Relaxed point defects in Bi24V2O41 (P222)

Each is one defect in a periodic cell, named by the atoms that it adds and removes. Nearby atoms may have rearranged, and its site needn't be the most stable one. Unless it was free, the lattice is the bulk crystal's, which may come from another functional.

Sn in place of one V atom (Bi48O82SnV3, charge -1), relaxed in r2SCAN:
134
Lattice="10.2715 10.2657 0 10.2715 -10.2657 0 0 10.2657 -10.3224" pbc="T T T"
O 12.956 3.791 -10.275
O 7.589 6.468 -10.297
Sn 0 10.262 -10.321
O 12.953 14.064 -10.294
O 7.584 16.738 -10.274
Bi 3.432 8.556 -10.18
Bi 13.726 8.559 -10.153
Bi 17.109 11.974 -10.18
Bi 6.814 11.972 -10.143
O 9.288 9.277 -9.298
O 11.254 11.259 -9.301
O 11.359 1.108 -9.108
O 19.456 9.149 -9.109
O 5.089 7.702 -8.969
O 15.365 7.699 -8.957
O 5.171 12.832 -8.954
O 15.452 12.829 -8.968
Bi 13.591 4.951 -8.57
Bi 6.991 5.316 -8.568
Bi 17.222 5.314 -8.567
Bi 13.552 15.216 -8.566
Bi 10.06 3.248 -8.506
Bi 10.562 6.98 -8.498
Bi 9.981 13.553 -8.494
Bi 10.482 17.282 -8.509
O 8.273 1.969 -8.304
O 1.997 8.295 -8.304
O 12.36 8.223 -8.229
O 8.181 12.313 -8.222
O 8.93 5.049 -7.813
O 11.654 5.22 -7.791
O 8.889 15.313 -7.787
O 11.613 15.482 -7.81
O 6.501 10.197 -7.639
O 16.778 10.183 -7.636
O 3.762 10.347 -7.634
O 14.038 10.338 -7.636
O 13.36 3.098 -7.222
O 7.195 7.183 -7.242
O 17.452 7.169 -7.223
O 13.349 13.35 -7.238
Bi 12.055 -0.21 -7.013
Bi 8.484 0.208 -7.012
Bi 15.159 1.834 -6.991
Bi 5.386 8.429 -7.008
Bi 15.651 8.432 -6.994
Bi 12.081 9.995 -6.973
Bi 8.458 10.536 -6.971
Bi 15.158 12.104 -7.006
O 10.189 -2.629 -6.518
O 10.354 2.63 -6.516
O 10.213 7.656 -6.529
O 10.332 12.878 -6.527
O 6.136 4.118 -6.143
O 16.402 4.121 -6.144
O 4.137 6.143 -6.142
O 14.407 6.141 -6.144
Bi 12.111 3.337 -5.424
Bi 18.702 6.929 -5.427
Bi 8.439 6.962 -5.434
Bi 12.104 13.57 -5.432
O 12.8 -1.366 -5.237
O 7.741 1.365 -5.236
V 5.137 5.131 -5.16
V 15.404 5.131 -5.16
O 12.819 8.874 -5.239
O 7.721 11.657 -5.237
O 7.725 -1.389 -5.085
O 12.82 1.39 -5.082
O 7.743 8.903 -5.086
O 12.801 11.63 -5.083
Bi 12.104 -3.307 -4.889
Bi 8.436 3.307 -4.885
Bi 18.698 3.339 -4.894
Bi 12.111 6.928 -4.897
O 4.136 4.12 -4.176
O 14.405 4.123 -4.175
O 6.137 6.144 -4.179
O 16.403 6.142 -4.178
O 10.331 -2.613 -3.794
O 10.209 2.612 -3.791
O 10.352 7.635 -3.805
O 10.183 12.895 -3.803
Bi 15.158 -1.84 -3.314
Bi 8.459 -0.27 -3.348
Bi 12.082 0.267 -3.348
Bi 5.384 1.837 -3.313
Bi 15.649 1.834 -3.327
Bi 15.161 8.429 -3.328
Bi 8.485 10.059 -3.306
Bi 12.057 10.472 -3.307
O 13.35 -3.086 -3.082
O 7.193 3.082 -3.079
O 17.448 3.098 -3.098
O 13.359 7.168 -3.098
O 3.764 -0.084 -2.684
O 14.039 -0.075 -2.682
O 6.502 0.07 -2.683
O 16.778 0.084 -2.687
O 11.61 -5.218 -2.508
O 8.887 -5.049 -2.532
O 11.651 5.046 -2.529
O 8.928 5.216 -2.506
O 8.181 -2.047 -2.099
O 12.359 2.042 -2.093
O 1.997 1.97 -2.018
O 8.273 8.296 -2.017
Bi 10.481 -7.018 -1.813
Bi 13.55 -4.952 -1.754
Bi 9.98 -3.288 -1.826
Bi 10.561 3.284 -1.823
Bi 6.988 4.949 -1.752
Bi 17.219 4.952 -1.752
Bi 13.589 5.314 -1.751
Bi 10.059 7.015 -1.815
O 5.175 -2.568 -1.366
O 15.455 -2.565 -1.353
O 5.089 2.563 -1.35
O 15.365 2.568 -1.363
O 19.454 1.107 -1.21
O 11.363 9.154 -1.211
O 11.253 -0.992 -1.023
O 9.289 0.991 -1.021
Bi 6.815 -1.707 -0.177
Bi 13.725 1.707 -0.167
Bi 17.111 -1.709 -0.141
Bi 3.431 1.709 -0.14
O 7.583 -6.474 -0.047
O 12.953 -3.799 -0.026
O 5.141 -0.002 0.001
V 10.271 0 0.001
O 15.4 -0.002 0
O 7.586 3.797 -0.023
O 12.956 6.474 -0.045

Ti in place of one V atom (Bi24O41TiV, charge +1), loosely relaxed in r2SCAN:
67
Lattice="0 -10.2657 0 -10.2715 0 0 0 0 -10.3224" pbc="T T T"
Bi -3.312 -8.449 -10.262
O -7.626 -6.525 -10.268
O -7.577 -3.8 -10.305
O -4.599 -0.172 -10.289
O -2.601 -3.688 -10.211
Bi -6.894 -1.789 -10.018
O -1.703 -0.86 -9.488
O -5.076 -7.795 -9.055
O -9.589 -9.414 -9.048
O -5.08 -2.585 -8.972
Bi -0.201 -7.153 -8.536
Bi -6.911 -5.432 -8.521
Bi -3.232 -4.978 -8.519
Bi -9.969 -3.431 -8.413
O -2.112 -8.221 -8.273
O -8.16 -2.108 -8.193
O -1.276 -5.261 -7.836
O -8.852 -5.12 -7.76
O -6.521 -10.259 -7.727
O -3.849 -0.1 -7.46
O -7.221 -7.269 -7.287
O -3.041 -3.125 -7.181
Bi -1.835 -10.058 -7.065
Bi -5.354 -8.535 -7.092
Bi -8.456 -0.298 -6.955
Bi -4.874 -1.939 -6.945
O -10.196 -7.702 -6.524
O -0.021 -2.666 -6.477
O -4.121 -6.159 -6.152
O -6.148 -4.198 -6.217
Bi -8.433 -6.968 -5.463
O -2.462 -8.909 -5.268
Bi -1.813 -3.319 -5.343
V -5.122 -5.129 -5.188
O -7.698 -1.374 -5.152
O -7.734 -8.911 -5.06
O -2.504 -1.371 -5.066
Bi -1.806 -6.939 -4.996
Bi -8.455 -3.303 -4.789
O -4.129 -4.046 -4.271
O -6.1 -6.085 -4.13
O -0.064 -7.587 -3.834
O -10.205 -2.517 -3.725
Bi -4.922 -8.351 -3.419
Bi -1.821 -0.143 -3.379
Bi -8.472 -9.993 -3.301
Bi -5.39 -1.743 -3.293
O -3.104 -7.12 -3.163
O -7.177 -3.028 -3.003
O -3.798 -10.104 -2.79
O -1.387 -4.948 -2.61
O -6.518 -0.015 -2.569
O -8.921 -5.099 -2.504
O -8.23 -8.166 -2.077
Bi -10.069 -6.933 -1.855
Bi -3.311 -5.291 -1.886
O -2.08 -1.865 -1.916
Bi -6.968 -4.89 -1.775
Bi -0.227 -3.213 -1.756
O -5.208 -7.696 -1.424
O -5.028 -2.593 -1.377
O -0.918 -9.073 -1.176
O -9.377 -1.138 -0.951
Bi -6.871 -8.486 -0.296
Bi -3.411 -1.799 -0.173
O -2.63 -6.311 -0.099
Ti -0.219 -0.031 -0.034

Ti in place of one V atom (Bi24O41TiV, atomic moments summing to 0.9 μB), loosely relaxed in r2SCAN:
67
Lattice="0 -10.2657 0 -10.2715 0 0 0 0 -10.3224" pbc="T T T"
O -7.585 -6.526 -10.267
O -7.632 -3.805 -10.32
O -4.894 -0.08 -10.303
Bi -3.341 -8.507 -10.227
O -2.62 -3.763 -10.241
Bi -6.905 -1.777 -10.064
O -1.501 -0.8 -9.399
O -9.424 -9.306 -9.112
O -5.058 -7.754 -9.022
O -5.199 -2.613 -8.929
Bi -3.235 -4.991 -8.552
Bi -0.191 -7.125 -8.53
Bi -6.909 -5.394 -8.536
Bi -9.985 -3.398 -8.447
O -2.083 -8.224 -8.253
O -8.215 -2.061 -8.213
O -1.289 -5.248 -7.825
O -8.856 -5.094 -7.782
O -6.527 -10.228 -7.693
O -3.831 -0.115 -7.545
O -7.177 -7.224 -7.253
O -3.081 -3.125 -7.2
Bi -1.822 -10.075 -7.082
Bi -5.345 -8.513 -7.067
Bi -8.476 -0.259 -6.973
Bi -4.907 -1.925 -6.949
O -10.164 -7.69 -6.526
O -0.065 -2.66 -6.505
O -6.149 -4.2 -6.197
O -4.12 -6.173 -6.117
Bi -8.416 -6.953 -5.441
Bi -1.841 -3.331 -5.378
O -2.491 -8.912 -5.267
V -5.123 -5.136 -5.169
O -7.733 -1.368 -5.186
O -7.721 -8.896 -5.056
O -2.525 -1.382 -5.075
Bi -1.804 -6.958 -4.975
Bi -8.472 -3.302 -4.823
O -4.137 -4.054 -4.248
O -6.099 -6.103 -4.116
O -0.045 -7.604 -3.828
O -10.215 -2.539 -3.754
Bi -4.876 -8.373 -3.395
Bi -1.798 -0.2 -3.365
Bi -8.473 -9.996 -3.303
Bi -5.394 -1.774 -3.273
O -3.084 -7.128 -3.149
O -7.201 -3.039 -3.047
O -3.765 -10.125 -2.736
O -1.371 -4.98 -2.578
O -6.518 -0.029 -2.59
O -8.898 -5.143 -2.548
O -8.212 -8.194 -2.06
O -2.067 -1.927 -1.986
Bi -10.046 -6.953 -1.844
Bi -3.291 -5.29 -1.83
Bi -6.969 -4.884 -1.778
Bi -0.245 -3.2 -1.768
O -5.166 -7.702 -1.404
O -5.116 -2.606 -1.357
O -0.898 -9.075 -1.187
O -9.351 -1.122 -0.998
Bi -6.829 -8.512 -0.267
O -2.644 -6.399 -0.088
Bi -3.439 -1.754 -0.137
Ti -0.124 -10.245 -0.026

Ti in place of one V atom (Bi48O82TiV3, charge -1), relaxed in r2SCAN:
134
Lattice="10.2715 10.2657 0 10.2715 -10.2657 0 0 10.2657 -10.3224" pbc="T T T"
O 12.953 3.796 -10.277
O 7.595 6.474 -10.293
O 12.949 14.058 -10.288
O 7.592 16.734 -10.276
Bi 3.425 8.561 -10.17
Bi 13.732 8.56 -10.151
Bi 17.121 11.973 -10.17
Bi 6.808 11.972 -10.14
O 9.286 9.278 -9.298
O 11.253 11.259 -9.302
O 11.295 1.049 -9.219
O 19.512 9.226 -9.214
O 5.092 7.705 -8.975
O 15.369 7.699 -8.958
O 5.17 12.833 -8.953
O 15.453 12.829 -8.973
Bi 13.586 4.953 -8.57
Bi 6.991 5.314 -8.567
Bi 17.231 5.312 -8.568
Bi 13.555 15.22 -8.564
Bi 10.036 3.234 -8.516
Bi 10.564 6.981 -8.496
Bi 9.981 13.554 -8.491
Bi 10.508 17.296 -8.516
O 8.221 2.015 -8.262
O 2.049 8.253 -8.263
O 12.364 8.223 -8.227
O 8.179 12.317 -8.217
O 8.934 5.048 -7.822
O 11.648 5.217 -7.796
O 8.898 15.319 -7.793
O 11.612 15.488 -7.82
O 6.503 10.193 -7.643
O 16.775 10.18 -7.646
O 14.04 10.347 -7.639
O 3.767 10.351 -7.643
O 13.367 3.102 -7.221
O 7.2 7.191 -7.238
O 17.448 7.167 -7.224
O 13.35 13.347 -7.232
Bi 12.061 -0.224 -7.029
Bi 8.482 0.223 -7.033
Bi 15.163 1.836 -6.989
Bi 5.378 8.428 -7.013
Bi 15.649 8.431 -6.994
Bi 12.086 9.997 -6.97
Bi 8.458 10.537 -6.969
Bi 15.171 12.107 -7.009
O 10.19 -2.608 -6.528
O 10.356 2.61 -6.527
O 10.211 7.659 -6.528
O 10.339 12.876 -6.525
O 6.14 4.12 -6.144
O 16.404 4.121 -6.143
O 4.141 6.145 -6.141
O 14.406 6.142 -6.144
Bi 12.106 3.329 -5.432
Bi 18.708 6.937 -5.435
Bi 8.441 6.965 -5.426
Bi 12.108 13.567 -5.421
O 12.786 -1.356 -5.244
O 7.756 1.355 -5.242
V 5.141 5.132 -5.16
V 15.405 5.132 -5.16
O 12.812 8.879 -5.232
O 7.732 11.65 -5.229
O 7.735 -1.381 -5.093
O 12.812 1.383 -5.089
O 7.759 8.913 -5.08
O 12.788 11.619 -5.076
Bi 12.107 -3.304 -4.897
Bi 8.438 3.302 -4.895
Bi 18.706 3.331 -4.885
Bi 12.106 6.933 -4.889
O 4.14 4.121 -4.177
O 14.404 4.125 -4.175
O 6.141 6.146 -4.179
O 16.406 6.144 -4.181
O 10.337 -2.611 -3.796
O 10.207 2.609 -3.792
O 10.353 7.654 -3.795
O 10.184 12.876 -3.792
Bi 8.458 -0.27 -3.352
Bi 15.172 -1.842 -3.309
Bi 12.086 0.266 -3.347
Bi 5.375 1.838 -3.306
Bi 15.646 1.837 -3.327
Bi 15.163 8.429 -3.33
Bi 8.481 10.045 -3.289
Bi 12.06 10.485 -3.286
O 13.349 -3.08 -3.088
O 7.196 3.078 -3.084
O 17.443 3.102 -3.099
O 13.365 7.164 -3.099
O 3.767 -0.088 -2.673
O 14.039 -0.084 -2.678
O 6.504 0.075 -2.68
O 16.775 0.088 -2.678
O 11.61 -5.22 -2.5
O 8.896 -5.054 -2.527
O 11.646 5.051 -2.523
O 8.933 5.218 -2.496
O 8.179 -2.051 -2.104
O 2.048 2.012 -2.057
O 12.364 2.044 -2.094
O 8.222 8.254 -2.059
Bi 10.506 -7.031 -1.804
Bi 13.554 -4.954 -1.755
Bi 9.98 -3.289 -1.829
Bi 10.562 3.285 -1.825
Bi 6.989 4.952 -1.752
Bi 17.228 4.955 -1.752
Bi 10.034 7.032 -1.805
Bi 13.583 5.314 -1.75
O 5.172 -2.569 -1.366
O 15.37 2.569 -1.361
O 15.455 -2.564 -1.347
O 5.092 2.562 -1.344
O 19.513 1.046 -1.108
O 11.297 9.227 -1.114
O 11.252 -0.992 -1.022
O 9.287 0.99 -1.02
Bi 6.81 -1.707 -0.18
Bi 13.731 1.708 -0.168
Bi 17.123 -1.706 -0.15
Bi 3.421 1.707 -0.148
O 7.589 -6.469 -0.045
O 12.949 -3.792 -0.031
O 5.133 -0.002 0.001
V 10.27 0 0.001
O 15.413 -0.002 0
Ti 20.54 0.002 -0.002
O 7.592 3.792 -0.027
O 12.952 6.471 -0.042

Zr in place of one V atom (Bi24O41VZr, charge -1), loosely relaxed in r2SCAN:
67
Lattice="0 -10.2657 0 -10.2715 0 0 0 0 -10.3224" pbc="T T T"
Bi -6.772 -8.574 -10.31
Bi -6.753 -1.709 -10.278
Bi -3.346 -8.516 -10.155
O -7.576 -6.475 -10.219
O -0.968 -1.047 -9.213
O -9.131 -9.172 -8.988
O -5.165 -2.545 -9.004
O -5.073 -7.646 -8.915
Bi -3.26 -4.927 -8.611
Bi -10.02 -3.149 -8.572
Bi -6.947 -5.264 -8.543
O -1.912 -8.256 -8.355
Bi -0.098 -6.937 -8.442
O -8.248 -1.867 -8.361
O -1.332 -5.19 -7.831
O -8.875 -4.952 -7.788
O -3.704 -0.036 -7.709
O -6.463 -10.089 -7.618
O -3.063 -3.064 -7.286
Bi -1.728 -10.029 -7.065
O -7.148 -7.105 -7.123
Bi -4.842 -1.774 -7.058
Bi -8.452 -0.154 -7.044
Bi -5.332 -8.346 -6.944
O -0.053 -2.549 -6.577
O -10.157 -7.577 -6.456
O -4.121 -6.102 -6.191
O -6.1 -4.07 -6.125
Bi -1.79 -3.298 -5.484
O -2.518 -8.873 -5.303
Bi -8.397 -6.892 -5.307
O -7.641 -1.396 -5.25
V -5.103 -5.108 -5.172
O -2.522 -1.362 -5.142
Bi -8.389 -3.322 -4.978
O -7.667 -8.786 -4.858
Bi -1.837 -6.935 -4.885
O -6.096 -6.129 -4.191
O -4.088 -4.118 -4.19
O -10.182 -2.661 -3.879
O -0.126 -7.696 -3.745
Bi -5.447 -1.855 -3.378
Bi -1.856 -0.188 -3.375
Bi -8.554 -10.144 -3.292
Bi -4.976 -8.435 -3.314
O -3.161 -7.185 -3.127
O -7.201 -3.176 -3.111
O -3.834 -10.217 -2.756
O -1.386 -5.089 -2.619
O -6.587 -0.157 -2.614
O -8.849 -5.443 -2.533
O -2.028 -2.004 -2.116
Bi -0.228 -3.22 -1.876
Bi -10.192 -7.011 -1.77
Bi -3.314 -5.285 -1.83
Bi -6.967 -5.03 -1.723
O -8.701 -8.704 -1.601
O -5.304 -7.679 -1.383
O -5.06 -2.561 -1.409
O -9.334 -1.226 -1.327
O -1.29 -9.175 -1.109
Bi -3.386 -1.689 -0.217
Zr -10.158 -10.147 -0.099
O -2.68 -6.444 -0.107
O -7.562 -3.808 -0.041
O -2.656 -3.775 -0.015
O -5.128 -0.018 -0.01

Zr in place of one V atom (Bi24O41VZr, charge +1), loosely relaxed in r2SCAN:
67
Lattice="0 -10.2657 0 -10.2715 0 0 0 0 -10.3224" pbc="T T T"
O -4.637 -0.138 -10.282
Bi -3.372 -8.435 -10.247
O -2.596 -3.679 -10.19
Bi -7.071 -1.782 -10.092
O -1.86 -0.868 -9.223
O -5.108 -7.787 -9.06
O -9.71 -9.456 -8.955
O -5.051 -2.611 -9.013
Bi -6.962 -5.436 -8.578
Bi -0.243 -7.197 -8.52
Bi -3.27 -4.965 -8.515
Bi -10.096 -3.468 -8.387
O -8.272 -2.07 -8.276
O -2.165 -8.227 -8.222
O -6.615 -10.22 -7.807
O -1.317 -5.266 -7.805
O -8.898 -5.117 -7.803
O -7.293 -7.256 -7.339
O -3.941 -0.092 -7.346
Bi -1.9 -10.075 -7.063
Bi -5.453 -8.54 -7.09
O -3.081 -3.131 -7.122
Bi -4.947 -1.977 -6.99
Bi -8.541 -0.267 -7.019
O -10.226 -7.696 -6.503
O -0.057 -2.68 -6.455
O -6.167 -4.234 -6.247
O -4.134 -6.187 -6.127
Bi -8.456 -6.943 -5.471
Bi -1.849 -3.357 -5.305
O -2.509 -8.896 -5.186
V -5.14 -5.143 -5.195
O -7.692 -1.352 -5.193
O -7.701 -8.881 -5.118
Bi -1.811 -6.931 -4.989
O -2.563 -1.447 -4.901
Bi -8.424 -3.286 -4.808
O -4.156 -4.052 -4.276
O -6.126 -6.09 -4.133
O -0.036 -7.559 -3.862
O -10.147 -2.507 -3.689
Bi -8.374 -10.028 -3.396
Bi -4.822 -8.367 -3.429
Bi -5.272 -1.739 -3.365
Bi -1.745 -0.097 -3.393
O -3.057 -7.086 -3.117
O -7.073 -3.026 -3.055
O -3.709 -10.1 -2.734
O -8.891 -5.058 -2.59
O -1.438 -4.824 -2.635
O -6.43 -0.004 -2.637
O -8.187 -8.179 -2.13
Bi -10.013 -7.012 -1.859
Bi -6.932 -4.898 -1.853
Bi -3.316 -5.259 -1.836
Bi -0.086 -3.332 -1.768
O -4.792 -2.627 -1.51
O -1.716 -1.523 -1.517
O -5.173 -7.71 -1.426
O -0.814 -8.997 -1.322
O -9.076 -1.249 -0.891
Bi -6.85 -8.505 -0.331
O -2.635 -6.301 -0.059
O -7.598 -3.825 -0.059
Bi -3.45 -1.783 -0.08
Zr -0.304 -0.194 -0.124
O -7.643 -6.55 0.001

Zr in place of one V atom (Bi24O41VZr, atomic moments summing to 0.9 μB), loosely relaxed in r2SCAN:
67
Lattice="0 -10.2657 0 -10.2715 0 0 0 0 -10.3224" pbc="T T T"
O -4.889 -0.03 -10.256
Bi -3.406 -8.481 -10.242
O -2.621 -3.74 -10.199
Bi -7.045 -1.783 -10.089
O -1.679 -0.838 -9.159
O -9.563 -9.36 -9.04
O -5.101 -7.746 -9.039
O -5.154 -2.637 -8.952
Bi -6.969 -5.411 -8.605
Bi -0.24 -7.19 -8.536
Bi -3.276 -4.979 -8.532
Bi -10.135 -3.455 -8.405
O -8.334 -2.04 -8.297
O -2.14 -8.247 -8.217
O -6.624 -10.209 -7.788
O -1.33 -5.263 -7.794
O -8.908 -5.102 -7.829
O -3.924 -0.121 -7.409
O -7.259 -7.229 -7.324
Bi -1.89 -10.091 -7.07
Bi -5.446 -8.533 -7.083
O -3.111 -3.137 -7.112
Bi -4.97 -1.983 -6.956
Bi -8.563 -0.235 -7.042
O -10.205 -7.703 -6.523
O -0.104 -2.682 -6.468
O -6.163 -4.248 -6.233
O -4.135 -6.21 -6.099
Bi -8.45 -6.941 -5.473
Bi -1.871 -3.372 -5.298
O -2.563 -8.886 -5.173
V -5.145 -5.163 -5.177
O -7.724 -1.357 -5.238
O -7.705 -8.881 -5.129
Bi -1.823 -6.94 -4.979
Bi -8.444 -3.294 -4.853
O -2.587 -1.472 -4.852
O -4.171 -4.069 -4.254
O -6.132 -6.121 -4.13
O -0.027 -7.559 -3.867
O -10.144 -2.521 -3.718
Bi -8.368 -10.037 -3.399
Bi -4.758 -8.394 -3.416
Bi -1.701 -0.121 -3.362
Bi -5.284 -1.78 -3.347
O -3.035 -7.069 -3.103
O -7.1 -3.042 -3.115
O -6.419 -0.011 -2.67
O -3.654 -10.107 -2.646
O -8.863 -5.1 -2.633
O -1.439 -4.788 -2.604
O -8.179 -8.205 -2.128
Bi -9.981 -7.008 -1.865
Bi -6.923 -4.892 -1.865
Bi -3.299 -5.235 -1.775
Bi -0.074 -3.277 -1.764
O -1.577 -1.523 -1.556
O -4.927 -2.645 -1.478
O -5.143 -7.714 -1.419
O -0.82 -8.988 -1.338
O -9.03 -1.212 -0.958
Bi -6.814 -8.534 -0.313
O -7.626 -3.827 -0.079
Bi -3.499 -1.733 -0.053
Zr -0.241 -0.162 -0.133
O -7.612 -6.549 -0.014
O -2.651 -6.367 -0.042

In in place of one V atom (Bi24InO41V, charge -2), relaxed in r2SCAN:
67
Lattice="0 -10.2657 0 -10.2715 0 0 0 0 -10.3224" pbc="T T T"
Bi -3.444 -8.558 -10.177
O -7.563 -6.476 -10.249
O -2.709 -3.79 -10.247
Bi -6.827 -1.704 -10.176
O -9.284 -9.274 -9.309
O -0.981 -0.986 -9.306
O -5.068 -7.709 -8.966
O -5.207 -2.556 -8.963
Bi -0.235 -7 -8.497
Bi -6.943 -5.225 -8.538
Bi -3.324 -5.041 -8.533
Bi -10.032 -3.264 -8.498
O -2.036 -8.257 -8.281
O -8.23 -2.008 -8.28
O -1.353 -5.238 -7.839
O -8.91 -5.022 -7.838
O -6.53 -10.155 -7.663
O -3.746 -0.107 -7.662
O -7.046 -7.042 -7.097
O -3.222 -3.221 -7.096
Bi -1.805 -10.037 -7
Bi -5.273 -8.382 -6.973
Bi -5.001 -1.892 -6.966
Bi -8.471 -0.229 -7.003
O -10.161 -7.657 -6.545
O -0.102 -2.607 -6.545
O -3.932 -6.388 -6.299
O -6.325 -3.879 -6.298
O -2.504 -8.912 -5.254
Bi -8.363 -6.923 -5.318
Bi -1.905 -3.344 -5.316
O -7.769 -1.352 -5.26
In -5.131 -5.135 -5.159
O -7.765 -8.914 -5.07
O -2.502 -1.352 -5.072
Bi -1.909 -6.918 -5.009
Bi -8.363 -3.342 -5.012
O -6.334 -6.38 -4.013
O -3.932 -3.883 -4.014
O -0.105 -7.657 -3.78
O -10.166 -2.609 -3.784
Bi -4.997 -8.375 -3.356
Bi -5.271 -1.889 -3.353
Bi -8.467 -10.037 -3.326
Bi -1.803 -0.228 -3.327
O -3.221 -7.044 -3.227
O -7.051 -3.219 -3.227
O -3.744 -10.154 -2.67
O -6.525 -0.11 -2.666
O -8.914 -5.236 -2.493
O -1.358 -5.029 -2.489
O -8.231 -8.258 -2.046
O -2.04 -2.007 -2.046
Bi -10.033 -6.998 -1.831
Bi -3.328 -5.227 -1.793
Bi -6.945 -5.035 -1.797
Bi -0.238 -3.267 -1.832
O -5.201 -7.708 -1.36
O -5.066 -2.557 -1.357
O -0.98 -9.273 -1.018
O -9.29 -0.991 -1.022
Bi -6.825 -8.557 -0.148
O -2.709 -6.478 -0.074
O -7.564 -3.785 -0.075
Bi -3.445 -1.707 -0.144
V -10.269 -10.264 -0.003
O -5.133 -0.003 -0.005

In in place of one V atom (Bi24InO41V), loosely relaxed in r2SCAN:
67
Lattice="0 -10.2657 0 -10.2715 0 0 0 0 -10.3224" pbc="T T T"
O -5.666 -10.131 -10.283
O -2.645 -3.72 -10.303
Bi -6.951 -1.827 -10.269
Bi -3.148 -8.503 -10.167
O -7.692 -6.579 -10.203
O -8.458 -9.342 -9.182
O -5.18 -2.488 -9.053
O -5.259 -7.648 -9.026
O -0.758 -0.928 -8.974
Bi -3.319 -4.861 -8.576
Bi -7.017 -5.307 -8.514
Bi -10.084 -3.015 -8.545
O -1.944 -8.257 -8.352
Bi -0.129 -6.794 -8.392
O -8.163 -1.996 -8.259
O -1.39 -5.188 -7.806
O -8.958 -5.018 -7.788
O -3.671 -0.071 -7.808
O -6.343 -10.18 -7.344
O -3.004 -3.049 -7.313
Bi -1.716 -10.052 -7.089
O -7.184 -7.135 -7.108
Bi -4.836 -1.747 -7.09
Bi -5.316 -8.298 -7.015
Bi -8.376 -0.169 -7.03
O -10.21 -7.586 -6.458
O -0.067 -2.562 -6.511
O -4.121 -6.051 -6.262
O -6.14 -4.093 -6.146
Bi -1.819 -3.327 -5.45
Bi -8.427 -6.938 -5.287
O -2.576 -8.92 -5.203
V -5.133 -5.129 -5.208
O -7.762 -1.396 -5.199
O -2.575 -1.398 -5.098
Bi -8.464 -3.354 -4.991
O -7.73 -8.854 -4.91
Bi -1.859 -6.99 -4.819
O -6.11 -6.204 -4.27
O -4.128 -4.173 -4.17
O -10.222 -2.702 -3.855
O -0.146 -7.757 -3.691
Bi -5.04 -8.52 -3.373
Bi -5.439 -1.896 -3.424
Bi -1.902 -0.189 -3.391
Bi -8.562 -10.214 -3.314
O -3.234 -7.225 -3.073
O -7.19 -3.208 -3.143
O -3.855 -10.241 -2.652
O -6.567 -0.179 -2.737
O -8.842 -5.443 -2.634
O -1.379 -5.199 -2.584
O -2.037 -2.026 -2.075
Bi -3.334 -5.35 -1.869
Bi -10.204 -6.97 -1.752
Bi -6.97 -5.03 -1.827
Bi -0.213 -3.201 -1.833
O -8.543 -8.713 -1.568
O -5.522 -7.646 -1.519
O -5.085 -2.558 -1.431
O -9.262 -1.308 -1.37
O -1.242 -8.982 -1.018
Bi -3.423 -1.761 -0.288
In -10.003 -10.084 -0.119
Bi -6.859 -8.49 -0.069
O -2.686 -6.445 -0.085
O -7.662 -3.964 -0.066

In in place of one V atom (Bi24InO41V, charge -1, atomic moments summing to 0.9 μB), loosely relaxed in r2SCAN:
67
Lattice="0 -10.2657 0 -10.2715 0 0 0 0 -10.3224" pbc="T T T"
O -5.398 -10.239 -10.273
O -2.662 -3.718 -10.313
Bi -6.897 -1.797 -10.274
Bi -3.206 -8.498 -10.159
O -7.651 -6.53 -10.2
O -8.672 -9.332 -9.099
O -5.137 -7.638 -8.965
O -5.188 -2.534 -9.034
O -0.851 -0.995 -9.013
Bi -3.314 -4.884 -8.595
Bi -10.088 -3.032 -8.555
Bi -7.003 -5.295 -8.53
O -1.921 -8.277 -8.369
Bi -0.099 -6.828 -8.422
O -8.185 -1.983 -8.267
O -1.376 -5.207 -7.84
O -8.951 -5.038 -7.804
O -3.673 -0.085 -7.785
O -6.368 -10.162 -7.439
O -3.035 -3.074 -7.302
Bi -1.715 -10.066 -7.097
O -7.158 -7.136 -7.109
Bi -4.851 -1.755 -7.08
Bi -8.397 -0.16 -7.064
Bi -5.299 -8.308 -6.985
O -10.177 -7.598 -6.479
O -0.077 -2.559 -6.525
O -4.129 -6.053 -6.237
O -6.145 -4.08 -6.107
Bi -1.822 -3.316 -5.439
Bi -8.416 -6.929 -5.288
O -2.561 -8.901 -5.246
V -5.131 -5.119 -5.183
O -7.693 -1.408 -5.183
O -2.566 -1.386 -5.112
Bi -8.443 -3.337 -4.981
O -7.697 -8.82 -4.864
Bi -1.845 -6.97 -4.876
O -6.106 -6.187 -4.236
O -4.125 -4.155 -4.159
O -10.231 -2.69 -3.866
O -0.155 -7.738 -3.735
Bi -5.502 -1.871 -3.417
Bi -1.907 -0.166 -3.377
Bi -8.593 -10.179 -3.297
Bi -5.028 -8.476 -3.344
O -3.2 -7.202 -3.129
O -7.217 -3.22 -3.114
O -3.865 -10.229 -2.678
O -6.613 -0.178 -2.652
O -8.839 -5.484 -2.598
O -1.399 -5.153 -2.623
O -2.052 -2.005 -2.078
Bi -3.336 -5.346 -1.88
Bi -10.21 -7.03 -1.766
Bi -6.98 -5.07 -1.77
Bi -0.24 -3.194 -1.845
O -8.642 -8.693 -1.621
O -5.388 -7.625 -1.481
O -5.114 -2.559 -1.425
O -9.307 -1.29 -1.378
O -1.284 -9.05 -1.083
Bi -3.456 -1.737 -0.277
In -10.072 -10.105 -0.113
O -2.655 -6.448 -0.104
O -7.636 -3.903 -0.053
Bi -6.807 -8.547 -0.037
